Relaxed structures from a DFT study of Cl on O's site in amorphous In-Ga-Zn oxide (In:Ga:Zn = 1:3:2)

They can include metastable forms and reference structures, such as a clean host or a free molecule. Learned potentials proposed many of the starting structures, and made any amorphous part.

A periodic cell (ClGa36In12O95Zn24, charge +1), relaxed in r2SCAN:
168
Lattice="12.777 0 0 0 12.777 0 0 0 12.777" pbc="T T T"
O 10.352 1.139 0.322
Ga 6.774 2.564 0.337
O 2.831 7.157 0.25
O 0.646 9.393 0.321
O 0.673 12.57 0.303
Cl 10.553 9.013 0.449
O 8.755 11.29 0.36
Ga 2.348 5.09 0.79
O 5.163 8.357 0.759
O 3.576 0.845 0.982
O 1.41 3.21 1.048
Zn 1.426 10.971 1.101
O 9.73 6.172 1.219
O 3.223 10.162 1.166
Ga 7.397 12.282 1.215
Zn 8.17 5.014 1.319
In 11.734 5.654 1.253
O 5.813 11.393 1.317
Zn 1.649 1.065 1.42
Ga 6.755 7.845 1.639
Ga 3.48 8.408 1.579
O 6.576 6.006 1.665
Zn 4.22 2.708 1.753
O 0.98 5.877 1.845
Zn 11.34 0.63 1.944
O 3.735 4.645 1.895
O 6.18 2.448 2.082
In 4.072 11.937 2.356
O 11.2 11.555 2.482
Ga 0.431 3.354 2.633
O 7.958 8.912 2.586
In 9.513 10.263 2.564
O 0.234 1.511 2.731
O 11.507 4.088 2.701
O 8.549 3.831 2.768
O 8.065 12 2.938
O 1.958 12.1 2.868
In 5.007 5.859 3.13
O 3.281 7.498 3.124
O 10.171 1.357 3.327
Ga 10.085 3.129 3.405
Ga 7.028 3.146 3.541
O 11.223 9.138 3.461
O 3.328 2.263 3.615
O 5.97 7.79 3.623
O 5.309 0.094 3.816
O 3.878 10.346 3.787
In 1.589 6.385 3.91
Ga 11.91 10.811 3.986
O 1.159 4.16 4.097
O 12.284 6.512 4.245
Ga 6.699 11.804 4.191
Zn 1.235 0.832 4.255
O 5.915 4.38 4.285
Zn 4.443 8.684 4.436
Ga 7.469 8.826 4.422
Zn 9.304 0.197 4.48
Ga 2.415 11.093 4.537
Ga 2.909 3.743 4.574
O 9.025 9.917 4.731
O 0.712 10.366 4.705
O 3.504 5.468 4.816
Ga 11.1 7.893 4.765
Zn 4.271 1.212 4.988
O 7.797 2.28 4.987
O 10.343 3.637 5.204
Ga 11.502 5.118 5.216
O 6.384 10.262 5.19
O 10.073 6.415 5.295
O 2.66 0.036 5.418
O 10.919 11.883 5.354
O 7.724 12.524 5.625
O 0.009 1.373 5.715
O 1.716 7.337 5.821
O 7.534 7.717 5.984
Ga 8.836 3.28 6.21
Zn 6.033 4.415 6.176
Zn 1.032 9.093 6.171
O 5.384 2.278 6.317
O 2.54 3.264 6.335
O 4.548 8.086 6.344
O 11.189 8.912 6.334
O 2.701 10.394 6.337
Ga 10.01 10.402 6.274
Ga 6.946 1.245 6.582
Ga 0.739 2.834 6.554
O 12.545 4.445 6.595
O 7.936 4.826 6.607
Ga 8.784 6.459 6.592
In 3.29 6.363 6.813
Ga 11.839 0.162 6.866
Ga 6.962 11.091 6.891
Ga 6.222 8.118 7.164
Ga 2.422 12.179 7.229
O 8.318 2.076 7.515
Ga 3.876 9.594 7.504
O 8.571 10.448 7.481
Zn 3.967 2.745 7.564
O 5.024 5.306 7.573
O 0.615 12.078 7.568
O 6.285 12.621 7.734
O 5.803 9.85 7.851
O 10.965 11.406 7.88
O 3.283 0.885 8.031
O 0.543 9.128 8.032
O 10.973 1.382 8.058
O 9.573 7.021 8.106
Zn 11.215 8.055 8.178
O 0.787 2.397 8.348
Zn 0.338 5.107 8.279
O 2.123 5.897 8.576
Ga 12.57 10.715 8.621
O 3.481 11.155 8.62
O 3.076 8.413 8.653
O 6.505 7.493 8.851
Zn 4.751 12.632 8.896
Ga 1.352 7.679 8.991
Zn 9.224 1.385 9.072
O 12.413 6.775 9.095
Ga 5.827 5.785 9.214
Ga 11.909 2.402 9.251
Zn 2.264 1.807 9.389
In 9.494 10.754 9.369
O 3.843 3.267 9.473
Zn 8.433 7.203 9.638
O 11.216 9.498 9.641
O 12.411 4.109 9.841
O 7.47 5.22 9.776
Zn 6.256 9.454 9.835
Zn 3.025 5.011 10.145
O 6.897 2.306 10.216
O 8.269 9.237 10.167
O 9.726 2.929 10.257
In 2.722 10.046 10.255
O 0.711 11.212 10.263
O 8.879 12.621 10.335
Ga 5.121 2.608 10.637
Ga 8.063 3.713 10.554
O 4.674 5.881 10.62
O 4.85 0.72 10.67
O 1.336 8.451 10.726
In 11.519 5.724 10.779
Zn 6.893 0.204 10.925
O 12.245 1.577 10.888
O 4.575 9.059 10.892
O 9.664 6.551 11.027
O 6.481 11.04 11.182
O 2.07 1.53 11.252
In 12.218 9.753 11.438
Ga 0.059 12.677 11.37
O 11.224 11.649 11.458
O 1.954 4.823 11.748
O 3.269 11.479 11.684
In 0.638 3.172 11.806
Zn 4.567 7.328 11.818
Ga 3.441 0.494 11.921
Zn 7.944 9.891 11.991
Ga 9.739 12.537 12.089
Zn 10.18 2.825 12.22
O 12.374 6.834 12.334
O 5.115 2.977 12.417
O 8.167 3.688 12.51
O 11.579 4.172 12.453
Ga 1.176 7.724 12.47
In 4.918 10.39 12.494
Ga 9.248 7.255 12.626
O 7.65 8.096 12.72
O 7.38 0.85 12.762

A periodic cell (ClGa36In12O95Zn24, charge +1), relaxed in HSE06:
168
Lattice="12.777 0 0 0 12.777 0 0 0 12.777" pbc="T T T"
O 7.368 0.843 0.002
O 2.814 7.162 0.241
O 10.353 1.132 0.315
Ga 6.769 2.557 0.342
O 0.632 9.394 0.308
O 8.757 11.289 0.345
O 0.701 12.563 0.295
Cl 10.565 9.02 0.459
Ga 2.337 5.088 0.792
O 5.167 8.347 0.75
O 3.581 0.826 0.981
O 1.403 3.204 1.052
Zn 1.442 10.96 1.087
In 11.741 5.63 1.235
O 9.751 6.165 1.2
O 3.231 10.144 1.163
Ga 7.395 12.257 1.205
Zn 8.178 5.022 1.325
O 5.806 11.382 1.302
Zn 1.657 1.045 1.439
Ga 6.759 7.845 1.633
Ga 3.486 8.391 1.567
O 6.581 6.014 1.676
Zn 4.226 2.715 1.751
O 0.971 5.869 1.849
O 3.738 4.661 1.879
Zn 11.314 0.63 1.96
O 6.186 2.477 2.087
In 4.076 11.915 2.349
O 11.163 11.554 2.52
Ga 0.428 3.344 2.633
O 7.954 8.905 2.594
In 9.508 10.242 2.583
O 0.234 1.503 2.74
O 11.508 4.07 2.675
O 8.555 3.852 2.782
O 8.059 11.98 2.926
O 1.971 12.096 2.861
In 5.005 5.862 3.119
O 3.276 7.482 3.108
O 10.155 1.374 3.335
Ga 10.085 3.143 3.412
Ga 7.028 3.178 3.543
O 11.218 9.131 3.475
O 3.342 2.284 3.609
O 5.958 7.794 3.622
O 5.298 0.071 3.803
O 3.864 10.337 3.784
In 1.588 6.377 3.906
Ga 11.899 10.798 4.003
O 1.156 4.16 4.087
Ga 6.703 11.811 4.185
Zn 1.21 0.821 4.273
O 5.921 4.413 4.282
O 12.294 6.507 4.284
Zn 4.421 8.67 4.432
Ga 7.452 8.827 4.421
Zn 9.323 0.168 4.467
Ga 2.414 11.099 4.531
Ga 2.897 3.744 4.574
O 9.017 9.915 4.729
O 0.71 10.38 4.707
O 3.492 5.464 4.816
Ga 11.104 7.886 4.775
Zn 4.27 1.21 4.963
O 7.781 2.313 4.992
O 10.343 3.65 5.208
Ga 11.502 5.123 5.246
O 6.391 10.275 5.188
O 10.077 6.417 5.308
O 2.65 0.034 5.414
O 10.915 11.874 5.367
O 7.721 12.541 5.607
O 0.001 1.368 5.741
O 1.744 7.35 5.798
O 7.526 7.723 5.984
Ga 8.831 3.291 6.207
Zn 6.04 4.426 6.174
Zn 1.057 9.1 6.172
O 5.384 2.275 6.307
O 2.531 3.246 6.324
O 11.169 8.912 6.333
O 2.707 10.403 6.335
Ga 10.001 10.396 6.271
O 4.542 8.091 6.356
Ga 6.951 1.255 6.57
Ga 0.735 2.829 6.568
O 12.549 4.44 6.606
O 7.943 4.836 6.615
Ga 8.78 6.471 6.591
In 3.292 6.366 6.801
Ga 11.837 0.154 6.889
Ga 6.959 11.102 6.879
Ga 6.217 8.125 7.164
Ga 2.418 12.177 7.225
O 8.33 2.073 7.5
Zn 3.962 2.727 7.55
Ga 3.877 9.603 7.506
O 8.572 10.48 7.476
O 5.024 5.326 7.565
O 0.616 12.072 7.573
O 6.281 12.628 7.711
O 5.803 9.856 7.845
O 10.97 11.404 7.888
O 3.277 0.877 8.025
O 0.521 9.12 8.023
O 10.989 1.377 8.083
O 9.567 7.036 8.099
Zn 11.216 8.06 8.188
Zn 0.342 5.112 8.29
O 0.8 2.412 8.361
O 2.128 5.916 8.565
Ga 12.571 10.712 8.625
O 3.478 11.158 8.616
O 3.056 8.447 8.659
O 6.508 7.496 8.843
Zn 4.75 12.633 8.882
Ga 1.347 7.689 8.992
Zn 9.228 1.401 9.076
O 12.416 6.777 9.105
Ga 5.828 5.794 9.208
Ga 11.93 2.401 9.259
Zn 2.279 1.805 9.395
In 9.492 10.757 9.359
O 3.854 3.257 9.466
Zn 8.439 7.197 9.639
O 11.215 9.515 9.652
O 12.392 4.114 9.837
O 7.458 5.219 9.789
Zn 6.259 9.458 9.83
Zn 3.03 5.003 10.139
O 6.891 2.306 10.223
O 8.274 9.25 10.156
In 2.728 10.049 10.25
O 9.705 2.933 10.27
O 0.71 11.216 10.26
O 8.89 12.609 10.336
Ga 5.118 2.59 10.639
Ga 8.047 3.714 10.568
O 4.67 5.887 10.603
O 4.847 0.707 10.668
O 1.335 8.464 10.722
In 11.525 5.724 10.781
Zn 6.897 0.195 10.945
O 12.268 1.584 10.895
O 4.573 9.062 10.89
O 9.684 6.562 11.028
O 6.476 11.029 11.19
O 2.08 1.524 11.255
In 12.218 9.776 11.437
Ga 0.072 12.682 11.375
O 11.243 11.66 11.472
O 3.274 11.466 11.681
In 0.646 3.166 11.819
O 1.96 4.8 11.751
Zn 4.551 7.329 11.806
Ga 3.441 0.481 11.926
Zn 7.95 9.886 11.983
Ga 9.747 12.53 12.086
Zn 10.179 2.822 12.217
O 12.385 6.815 12.334
O 5.117 2.96 12.414
O 11.59 4.163 12.443
O 8.152 3.685 12.518
Ga 1.166 7.734 12.457
In 4.913 10.381 12.489
Ga 9.273 7.264 12.625
O 7.675 8.097 12.73

A periodic cell (ClGa36In12O95Zn24, charge -1), relaxed in r2SCAN:
168
Lattice="12.777 0 0 0 12.777 0 0 0 12.777" pbc="T T T"
O 7.529 0.769 0.008
O 8.683 11.188 0.159
Ga 6.911 2.517 0.335
O 2.516 7.275 0.304
O 0.815 12.724 0.276
O 10.365 1.158 0.398
O 0.357 9.543 0.514
In 11.129 10.184 0.632
O 4.967 8.366 0.687
Ga 2.321 5.265 0.751
O 3.677 0.971 0.952
O 1.539 3.138 1.068
O 3.056 10.249 1.054
O 5.731 11.419 1.216
Ga 7.421 12.083 1.2
O 9.726 6.486 1.32
Zn 1.212 11.107 1.321
Zn 1.752 1.143 1.467
Zn 8.229 5.078 1.491
In 11.694 5.652 1.471
Ga 6.574 7.812 1.455
Ga 3.287 8.502 1.568
Zn 4.262 2.8 1.723
O 3.779 4.739 1.734
O 6.582 5.991 1.677
Zn 11.492 0.604 1.96
O 0.959 5.54 2.029
O 6.228 2.506 2.05
O 11.949 11.482 2.198
In 9.621 8.719 2.295
In 4.044 11.974 2.304
O 7.526 9.022 2.465
Ga 0.513 3.419 2.625
O 11.475 3.87 2.579
O 0.301 1.552 2.776
O 8.619 3.844 2.885
O 7.958 12.034 2.906
O 2.012 12.194 2.909
In 4.939 5.778 3.123
O 3.004 7.598 3.103
O 10.259 1.184 3.358
Ga 10.122 2.957 3.433
O 11.603 8.795 3.468
O 3.485 2.416 3.626
Ga 7.036 3.135 3.557
O 5.761 7.607 3.666
O 3.814 10.345 3.724
Ga 11.861 10.579 3.801
O 5.239 12.756 3.858
O 11.986 6.235 4.045
In 1.402 6.394 3.963
Ga 6.645 11.653 4.113
O 9.158 7.947 4.178
Zn 1.115 0.793 4.327
O 1.084 4.003 4.286
O 5.892 4.351 4.305
Ga 7.342 8.393 4.34
Zn 4.271 8.64 4.339
Zn 9.221 12.714 4.285
Ga 2.388 11.129 4.555
Ga 2.899 3.766 4.669
O 10.342 11.158 4.728
O 3.359 5.542 4.785
Ga 10.91 7.722 4.845
O 0.614 10.586 4.824
O 7.787 2.202 4.947
Zn 4.292 1.237 4.96
O 6.695 10.056 5.067
O 10.352 3.498 5.231
Ga 11.479 4.977 5.323
O 2.643 0.116 5.444
O 7.627 12.415 5.561
O 0.023 1.468 5.795
O 1.404 7.351 5.83
O 10.379 6.287 6
O 7.38 7.488 6.099
Ga 8.804 3.167 6.195
Zn 6.017 4.414 6.206
O 4.395 8.124 6.187
Zn 0.725 9.146 6.191
O 5.403 2.222 6.344
O 11.265 8.869 6.348
O 2.722 10.488 6.335
Ga 6.926 1.105 6.543
O 2.635 3.305 6.464
Ga 10.369 10.527 6.451
Ga 0.821 2.953 6.573
O 12.595 4.486 6.672
O 7.936 4.713 6.66
Ga 8.73 6.38 6.767
In 3.098 6.485 6.83
Ga 7.002 10.918 6.806
Ga 5.931 7.719 7.17
Ga 2.554 12.188 7.234
O 11.491 11.702 7.301
Ga 12.201 0.65 7.354
O 5.107 5.695 7.374
O 8.738 10.548 7.363
O 8.276 1.962 7.476
Ga 3.828 9.544 7.473
Zn 4.027 2.659 7.7
O 5.784 9.711 7.71
O 6.317 12.459 7.722
O 0.748 9.36 8.138
O 0.934 12.45 8.09
O 3.372 0.883 8.156
Zn 11.01 8.06 8.247
O 0.513 2.29 8.303
Zn 0.194 5.224 8.345
O 9.362 7.052 8.335
O 10.829 1.408 8.37
O 3.086 8.119 8.377
O 2.024 5.811 8.603
Ga 12.56 10.845 8.685
O 3.518 11.069 8.656
Zn 4.827 12.538 8.939
O 6.146 7.453 8.979
Ga 1.346 7.767 9.036
O 10.991 9.876 9.037
Zn 8.943 1.596 9.24
O 12.358 6.913 9.192
Zn 1.789 1.237 9.312
O 4.567 3.719 9.277
Ga 5.544 5.63 9.284
In 9.201 10.724 9.405
Ga 11.665 2.544 9.525
Zn 8.028 7.171 9.659
Zn 5.96 9.403 9.719
O 12.499 4.162 9.93
O 7.264 5.289 9.903
O 7.963 9.182 10.035
Zn 2.914 4.973 10.157
O 7.338 2.496 10.325
In 2.467 10.349 10.35
O 0.581 11.303 10.346
O 8.805 12.621 10.335
O 9.922 3.025 10.393
Ga 5.519 2.731 10.51
O 5.098 0.866 10.557
O 4.448 5.954 10.717
Ga 8.362 4.099 10.765
O 1.542 8.465 10.752
O 4.284 9.199 10.82
O 12.412 1.525 10.935
Zn 6.868 0.079 11.011
O 2.393 1.898 11.016
In 11.618 5.721 10.958
O 6.36 10.975 11.125
O 9.508 5.764 11.165
Cl 10.501 8.558 11.354
Ga 12.662 12.542 11.528
O 3.36 11.797 11.568
Zn 4.075 7.487 11.679
O 1.882 4.877 11.77
O 11.08 11.622 11.835
Ga 3.619 0.809 11.85
In 0.763 3.107 11.866
Zn 7.795 9.791 11.899
Ga 9.556 12.672 12.125
O 5.299 2.918 12.315
Ga 9.198 7.068 12.41
Ga 0.893 8.05 12.417
In 4.763 10.455 12.434
Zn 10.265 2.906 12.456
O 11.695 4.181 12.583
O 12.37 6.792 12.576
O 7.646 7.984 12.624
O 8.306 3.731 12.704

A periodic cell (ClGa36In12O95Zn24, charge -1), relaxed in HSE06:
168
Lattice="12.777 0 0 0 12.777 0 0 0 12.777" pbc="T T T"
O 7.504 0.772 0.019
O 8.672 11.196 0.167
Ga 6.903 2.521 0.333
O 2.514 7.27 0.287
O 0.828 12.711 0.278
O 10.357 1.145 0.387
O 0.358 9.517 0.53
O 4.97 8.353 0.681
In 11.147 10.166 0.65
Ga 2.318 5.265 0.754
O 3.677 0.967 0.956
O 1.52 3.131 1.076
O 3.065 10.23 1.056
O 5.72 11.417 1.212
Ga 7.407 12.088 1.2
O 9.75 6.471 1.306
Zn 1.221 11.095 1.315
In 11.707 5.626 1.416
Ga 6.577 7.801 1.44
Zn 1.749 1.131 1.48
Zn 8.235 5.08 1.488
Ga 3.287 8.482 1.555
Zn 4.261 2.798 1.741
O 3.775 4.748 1.739
O 6.583 5.991 1.683
Zn 11.478 0.601 1.968
O 0.949 5.562 2.013
O 6.231 2.53 2.05
O 11.94 11.476 2.202
In 9.609 8.723 2.297
In 4.04 11.954 2.304
O 7.52 8.999 2.462
Ga 0.504 3.413 2.629
O 11.477 3.885 2.575
O 0.295 1.55 2.789
O 8.622 3.849 2.884
O 7.941 12.033 2.903
O 2.02 12.188 2.901
In 4.943 5.775 3.121
O 2.991 7.59 3.088
O 10.246 1.205 3.353
Ga 10.126 2.976 3.437
O 11.582 8.803 3.471
O 3.488 2.432 3.638
Ga 7.042 3.149 3.556
O 5.75 7.599 3.674
O 3.8 10.336 3.727
Ga 11.859 10.577 3.804
O 5.223 12.734 3.853
In 1.403 6.385 3.961
O 12.011 6.249 4.09
Ga 6.64 11.656 4.117
O 9.15 7.953 4.172
Zn 1.095 0.792 4.343
O 1.09 4.027 4.265
O 5.905 4.368 4.301
Ga 7.331 8.39 4.335
Zn 4.248 8.623 4.336
Zn 9.219 12.712 4.266
Ga 2.387 11.131 4.554
Ga 2.888 3.774 4.678
O 10.358 11.179 4.736
O 3.362 5.541 4.794
Ga 10.902 7.722 4.841
O 0.618 10.579 4.815
Zn 4.286 1.23 4.949
O 7.784 2.22 4.946
O 6.708 10.062 5.068
O 10.35 3.516 5.23
Ga 11.483 4.989 5.342
O 2.626 0.112 5.439
O 7.616 12.426 5.555
O 0.013 1.471 5.818
O 1.433 7.358 5.814
O 10.364 6.291 5.991
O 7.371 7.484 6.097
Ga 8.802 3.175 6.189
Zn 6.032 4.466 6.194
O 4.398 8.136 6.196
Zn 0.723 9.138 6.183
O 5.4 2.2 6.337
O 11.252 8.875 6.342
O 2.728 10.502 6.338
Ga 10.373 10.535 6.449
Ga 6.928 1.111 6.545
O 2.621 3.287 6.46
Ga 0.815 2.944 6.604
O 12.596 4.477 6.681
O 7.944 4.718 6.666
Ga 8.727 6.388 6.766
In 3.102 6.507 6.832
Ga 7.006 10.928 6.803
Ga 5.934 7.747 7.172
Ga 2.544 12.19 7.23
O 11.489 11.698 7.314
Ga 12.194 0.643 7.368
O 5.097 5.702 7.381
O 8.742 10.568 7.361
O 8.289 1.961 7.464
Ga 3.823 9.556 7.476
Zn 4.032 2.654 7.687
O 5.783 9.723 7.71
O 6.326 12.461 7.723
O 3.367 0.877 8.148
O 0.725 9.353 8.128
O 0.93 12.447 8.083
O 0.514 2.282 8.324
Zn 0.21 5.229 8.35
O 9.36 7.066 8.325
Zn 11.012 8.071 8.252
O 10.838 1.401 8.391
O 3.074 8.135 8.369
O 2.033 5.829 8.602
Ga 12.56 10.841 8.691
O 3.509 11.07 8.662
Zn 4.824 12.543 8.926
O 6.156 7.461 8.971
Ga 1.343 7.779 9.036
O 10.986 9.887 9.054
Zn 8.944 1.599 9.24
O 12.361 6.915 9.192
Zn 1.795 1.223 9.315
O 4.572 3.706 9.276
Ga 5.554 5.638 9.276
In 9.197 10.724 9.394
Ga 11.67 2.538 9.541
Zn 8.035 7.175 9.654
Zn 5.964 9.405 9.723
O 12.49 4.163 9.923
O 7.266 5.293 9.901
O 7.973 9.195 10.039
Zn 2.927 4.971 10.155
O 7.34 2.502 10.313
O 0.592 11.322 10.338
O 8.814 12.603 10.344
O 9.918 3.033 10.387
In 2.474 10.361 10.357
Ga 5.524 2.719 10.503
O 5.101 0.856 10.559
O 4.455 5.963 10.697
O 1.535 8.491 10.745
Ga 8.354 4.099 10.763
O 4.281 9.205 10.825
In 11.607 5.711 10.936
Zn 6.868 0.061 11.033
O 12.409 1.528 10.959
O 2.385 1.873 11.028
O 6.358 10.958 11.144
O 9.514 5.773 11.161
Cl 10.508 8.568 11.36
Ga 12.666 12.54 11.539
O 3.366 11.791 11.58
Zn 4.088 7.486 11.676
O 1.906 4.845 11.777
Ga 3.624 0.803 11.859
In 0.773 3.1 11.874
Zn 7.808 9.785 11.907
O 11.099 11.606 11.865
Ga 9.57 12.643 12.127
O 5.303 2.912 12.302
Zn 10.26 2.891 12.435
Ga 9.225 7.073 12.412
Ga 0.892 8.044 12.402
In 4.759 10.449 12.437
O 12.378 6.777 12.534
O 11.698 4.166 12.563
O 7.665 7.973 12.627
O 8.298 3.73 12.696

A periodic cell (Ga36In12O96Zn24), relaxed in r2SCAN:
168
Lattice="12.777 0 0 0 12.777 0 0 0 12.777" pbc="T T T"
O 2.678 7.154 0.237
In 11.751 10.481 0.16
O 8.836 11.368 0.176
O 10.297 1.217 0.335
Ga 6.759 2.57 0.337
O 0.561 12.452 0.355
O 10.249 9.131 0.494
O 0.725 9.491 0.47
O 5.141 8.186 0.633
Ga 2.391 5.228 0.741
Zn 1.835 11.042 0.867
O 3.617 0.857 0.989
O 1.419 2.959 1.075
Ga 7.52 12.219 1.172
Zn 8.276 5.071 1.299
O 9.767 6.32 1.307
O 3.431 10.055 1.251
O 5.908 11.37 1.3
In 11.732 5.708 1.43
Zn 1.645 0.937 1.527
Ga 6.771 7.736 1.466
Ga 3.498 8.271 1.543
Zn 4.165 2.725 1.743
O 6.609 5.923 1.659
O 3.763 4.674 1.805
Zn 11.347 0.589 1.894
O 0.997 5.605 1.935
O 6.138 2.507 2.06
O 11.295 11.362 2.107
In 9.568 9.873 2.401
In 4.195 11.946 2.361
O 7.823 8.835 2.544
Ga 0.453 3.295 2.627
O 11.491 3.921 2.584
O 8.572 3.796 2.718
O 0.2 1.413 2.845
O 2.097 12.076 2.783
O 8.186 11.753 2.875
In 4.992 5.805 3.131
O 3.209 7.462 3.121
O 11.369 8.957 3.236
O 10.138 1.246 3.256
Ga 10.083 3.024 3.355
Ga 7.024 3.173 3.507
O 3.397 2.318 3.623
O 5.901 7.678 3.601
Ga 11.973 10.646 3.722
O 5.434 0.086 3.81
O 4.006 10.432 3.882
In 1.505 6.334 3.952
O 12.126 6.405 4.064
Ga 6.762 11.675 4.096
O 1.068 4.03 4.192
O 5.948 4.399 4.316
Zn 4.417 8.668 4.348
Zn 9.344 0.003 4.367
Zn 1.082 0.807 4.415
Ga 7.458 8.542 4.39
Ga 2.437 11.094 4.499
O 0.725 10.396 4.633
Ga 2.846 3.702 4.651
Ga 10.88 7.881 4.691
O 9.269 9.09 4.741
O 3.425 5.435 4.842
Zn 4.273 1.17 4.931
O 7.768 2.252 4.925
O 10.735 11.479 4.88
O 10.345 3.558 5.144
O 6.608 10.128 5.097
Ga 11.462 5.078 5.208
O 2.59 0.055 5.398
O 10.077 6.337 5.426
O 7.758 12.444 5.535
O 1.592 7.326 5.808
O 12.66 1.374 5.87
O 7.408 7.465 5.994
Ga 8.834 3.21 6.148
Zn 6.043 4.433 6.204
O 4.547 8.097 6.219
Zn 0.812 9.076 6.173
Ga 10.155 10.265 6.182
O 5.372 2.202 6.296
O 11.434 8.829 6.283
O 2.7 10.428 6.325
O 2.485 3.162 6.389
Ga 6.951 1.165 6.468
O 12.465 4.457 6.637
Ga 0.671 2.867 6.654
O 7.959 4.72 6.688
Ga 8.758 6.382 6.688
In 3.243 6.44 6.849
Ga 7.025 10.994 6.808
Ga 11.936 0.289 7.211
Ga 6.152 8.035 7.154
Ga 2.418 12.112 7.233
O 8.663 10.344 7.325
O 8.332 1.966 7.415
Zn 3.962 2.637 7.548
Ga 3.836 9.526 7.467
O 5.029 5.337 7.57
O 11.006 11.477 7.634
O 6.32 12.531 7.645
O 5.816 9.815 7.768
O 0.665 12.118 7.754
O 3.292 0.79 8.051
O 0.8 9.255 8.124
O 9.537 7.03 8.17
Zn 11.157 8.085 8.236
O 10.929 1.423 8.275
Zn 0.217 5.198 8.297
O 0.682 2.399 8.447
O 3.202 8.082 8.4
O 2.048 5.794 8.569
O 3.514 11.038 8.654
Ga 12.586 10.678 8.79
Zn 4.803 12.535 8.827
O 6.458 7.511 8.881
Ga 1.431 7.685 8.995
Zn 9.093 1.455 9.078
Ga 5.803 5.802 9.228
O 12.438 6.891 9.153
In 9.506 10.781 9.237
Zn 2.201 1.724 9.369
Ga 11.783 2.541 9.425
O 3.805 3.169 9.454
O 11.186 9.617 9.475
Zn 8.429 7.253 9.74
O 7.459 5.276 9.832
Zn 6.227 9.467 9.777
O 12.352 4.233 9.894
Zn 2.962 4.925 10.083
O 8.243 9.3 10.066
O 6.941 2.33 10.153
O 8.835 12.642 10.25
O 9.733 2.964 10.29
In 2.633 10.201 10.349
O 0.813 11.33 10.29
O 4.878 0.66 10.621
Ga 5.156 2.565 10.56
Ga 8.065 3.763 10.581
O 4.594 5.824 10.59
O 1.672 8.368 10.715
O 4.505 9.117 10.821
In 11.549 5.861 10.881
Zn 6.878 0.143 10.958
O 12.228 1.663 11.012
O 9.716 6.707 11.123
O 1.992 1.301 11.23
O 6.47 11.004 11.174
Ga 0.243 12.772 11.326
O 11.255 11.804 11.436
Zn 4.355 7.36 11.634
O 1.974 4.74 11.768
Ga 3.521 0.519 11.94
In 0.597 3.192 11.923
Zn 8.056 9.896 11.912
O 3.249 11.48 11.914
Ga 9.727 12.711 11.954
O 5.115 2.907 12.34
Zn 10.176 2.945 12.31
Ga 1.055 7.922 12.372
O 8.159 3.702 12.517
O 11.572 4.279 12.515
O 12.342 6.924 12.502
In 4.997 10.291 12.516
Ga 9.506 7.542 12.729
O 7.736 8.113 12.659
O 7.378 0.851 12.768
